Relaxed structures from a DFT study of Ar on Ag's site in Ag (Fm-3m)

They can include metastable forms and reference structures, such as a clean host or a free molecule. Learned potentials proposed many of the starting structures, and made any amorphous part.

A periodic cell (Ag215Ar), relaxed in r2SCAN:
216
Lattice="0 12.314 12.314 12.314 0 12.314 12.314 12.314 0" pbc="T T T"
Ar 0 0 0
Ag 2.131 2.131 0
Ag 4.136 4.136 0
Ag 6.157 6.157 0
Ag 8.178 8.178 0
Ag 10.183 10.183 0
Ag 2.131 0 2.131
Ag 0 2.131 2.131
Ag 4.121 2.061 2.061
Ag 2.061 4.121 2.061
Ag 6.162 4.106 2.056
Ag 4.106 6.162 2.056
Ag 8.208 6.152 2.056
Ag 6.152 8.208 2.056
Ag 10.253 8.193 2.061
Ag 12.314 10.183 2.131
Ag 8.193 10.253 2.061
Ag 10.183 12.314 2.131
Ag 4.136 0 4.136
Ag 2.061 2.061 4.121
Ag 6.162 2.056 4.106
Ag 0 4.136 4.136
Ag 4.109 4.109 4.109
Ag 8.21 4.104 4.104
Ag 2.056 6.162 4.106
Ag 6.157 6.157 4.106
Ag 10.258 6.152 4.106
Ag 4.104 8.21 4.104
Ag 8.205 8.205 4.109
Ag 12.314 8.178 4.136
Ag 6.152 10.258 4.106
Ag 10.253 10.253 4.121
Ag 14.375 10.253 4.121
Ag 8.178 12.314 4.136
Ag 12.314 12.314 4.091
Ag 10.253 14.375 4.121
Ag 6.157 0 6.157
Ag 4.106 2.056 6.162
Ag 8.208 2.056 6.152
Ag 2.056 4.106 6.162
Ag 6.157 4.106 6.157
Ag 10.258 4.106 6.152
Ag 0 6.157 6.157
Ag 4.106 6.157 6.157
Ag 8.208 6.157 6.157
Ag 12.314 6.157 6.157
Ag 2.056 8.208 6.152
Ag 6.157 8.208 6.157
Ag 10.258 8.208 6.162
Ag 14.37 8.208 6.162
Ag 4.106 10.258 6.152
Ag 8.208 10.258 6.162
Ag 12.314 10.263 6.161
Ag 16.42 10.258 6.162
Ag 6.157 12.314 6.157
Ag 10.263 12.314 6.161
Ag 14.365 12.314 6.161
Ag 8.208 14.37 6.162
Ag 12.314 14.365 6.161
Ag 10.258 16.42 6.162
Ag 8.178 0 8.178
Ag 6.152 2.056 8.208
Ag 10.253 2.061 8.193
Ag 4.104 4.104 8.21
Ag 8.205 4.109 8.205
Ag 12.314 4.136 8.178
Ag 2.056 6.152 8.208
Ag 6.157 6.157 8.208
Ag 10.258 6.162 8.208
Ag 14.37 6.162 8.208
Ag 0 8.178 8.178
Ag 4.109 8.205 8.205
Ag 8.21 8.21 8.21
Ag 12.314 8.211 8.211
Ag 16.418 8.21 8.21
Ag 2.061 10.253 8.193
Ag 6.162 10.258 8.208
Ag 10.262 10.262 8.211
Ag 14.366 10.262 8.211
Ag 18.466 10.258 8.208
Ag 4.136 12.314 8.178
Ag 8.211 12.314 8.211
Ag 12.314 12.314 8.211
Ag 16.417 12.314 8.211
Ag 6.162 14.37 8.208
Ag 10.262 14.366 8.211
Ag 14.366 14.366 8.211
Ag 8.21 16.418 8.21
Ag 12.314 16.417 8.211
Ag 10.258 18.466 8.208
Ag 10.183 0 10.183
Ag 12.314 2.131 10.183
Ag 0 10.183 10.183
Ag 2.131 12.314 10.183
Ag 8.193 2.061 10.253
Ag 6.152 4.106 10.258
Ag 10.253 4.121 10.253
Ag 14.375 4.121 10.253
Ag 4.106 6.152 10.258
Ag 8.208 6.162 10.258
Ag 12.314 6.161 10.263
Ag 16.42 6.162 10.258
Ag 2.061 8.193 10.253
Ag 6.162 8.208 10.258
Ag 10.262 8.211 10.262
Ag 14.366 8.211 10.262
Ag 18.466 8.208 10.258
Ag 4.121 10.253 10.253
Ag 8.211 10.262 10.262
Ag 12.314 10.262 10.262
Ag 16.416 10.262 10.262
Ag 20.507 10.253 10.253
Ag 6.161 12.314 10.263
Ag 10.262 12.314 10.262
Ag 14.366 12.314 10.262
Ag 18.467 12.314 10.263
Ag 4.121 14.375 10.253
Ag 8.211 14.366 10.262
Ag 12.314 14.366 10.262
Ag 16.416 14.366 10.262
Ag 6.162 16.42 10.258
Ag 10.262 16.416 10.262
Ag 14.366 16.416 10.262
Ag 8.208 18.466 10.258
Ag 12.314 18.467 10.263
Ag 10.253 20.507 10.253
Ag 10.183 2.131 12.314
Ag 8.178 4.136 12.314
Ag 12.314 4.091 12.314
Ag 6.157 6.157 12.314
Ag 10.263 6.161 12.314
Ag 14.365 6.161 12.314
Ag 4.136 8.178 12.314
Ag 8.211 8.211 12.314
Ag 12.314 8.211 12.314
Ag 16.417 8.211 12.314
Ag 2.131 10.183 12.314
Ag 6.161 10.263 12.314
Ag 10.262 10.262 12.314
Ag 14.366 10.262 12.314
Ag 18.467 10.263 12.314
Ag 4.091 12.314 12.314
Ag 8.211 12.314 12.314
Ag 12.314 12.314 12.314
Ag 16.417 12.314 12.314
Ag 20.537 12.314 12.314
Ag 6.161 14.365 12.314
Ag 10.262 14.366 12.314
Ag 14.366 14.366 12.314
Ag 18.467 14.365 12.314
Ag 8.211 16.417 12.314
Ag 12.314 16.417 12.314
Ag 16.417 16.417 12.314
Ag 10.263 18.467 12.314
Ag 14.365 18.467 12.314
Ag 12.314 20.537 12.314
Ag 10.253 4.121 14.375
Ag 8.208 6.162 14.37
Ag 12.314 6.161 14.365
Ag 6.162 8.208 14.37
Ag 10.262 8.211 14.366
Ag 14.366 8.211 14.366
Ag 4.121 10.253 14.375
Ag 8.211 10.262 14.366
Ag 12.314 10.262 14.366
Ag 16.416 10.262 14.366
Ag 6.161 12.314 14.365
Ag 10.262 12.314 14.366
Ag 14.366 12.314 14.366
Ag 18.467 12.314 14.365
Ag 8.211 14.366 14.366
Ag 12.314 14.366 14.366
Ag 16.416 14.366 14.366
Ag 20.507 14.375 14.375
Ag 10.262 16.416 14.366
Ag 14.366 16.416 14.366
Ag 18.466 16.42 14.37
Ag 12.314 18.467 14.365
Ag 16.42 18.466 14.37
Ag 14.375 20.507 14.375
Ag 10.258 6.162 16.42
Ag 8.21 8.21 16.418
Ag 12.314 8.211 16.417
Ag 6.162 10.258 16.42
Ag 10.262 10.262 16.416
Ag 14.366 10.262 16.416
Ag 8.211 12.314 16.417
Ag 12.314 12.314 16.417
Ag 16.417 12.314 16.417
Ag 10.262 14.366 16.416
Ag 14.366 14.366 16.416
Ag 18.466 14.37 16.42
Ag 12.314 16.417 16.417
Ag 16.418 16.418 16.418
Ag 20.519 16.423 16.423
Ag 14.37 18.466 16.42
Ag 18.471 18.471 16.42
Ag 16.423 20.519 16.423
Ag 10.258 8.208 18.466
Ag 8.208 10.258 18.466
Ag 12.314 10.263 18.467
Ag 10.263 12.314 18.467
Ag 14.365 12.314 18.467
Ag 12.314 14.365 18.467
Ag 16.42 14.37 18.466
Ag 14.37 16.42 18.466
Ag 18.471 16.42 18.471
Ag 16.42 18.471 18.471
Ag 20.522 18.471 18.471
Ag 18.471 20.522 18.471
Ag 10.253 10.253 20.507
Ag 12.314 12.314 20.537
Ag 14.375 14.375 20.507
Ag 16.423 16.423 20.519
Ag 18.471 18.471 20.522
Ag 20.519 20.519 20.519
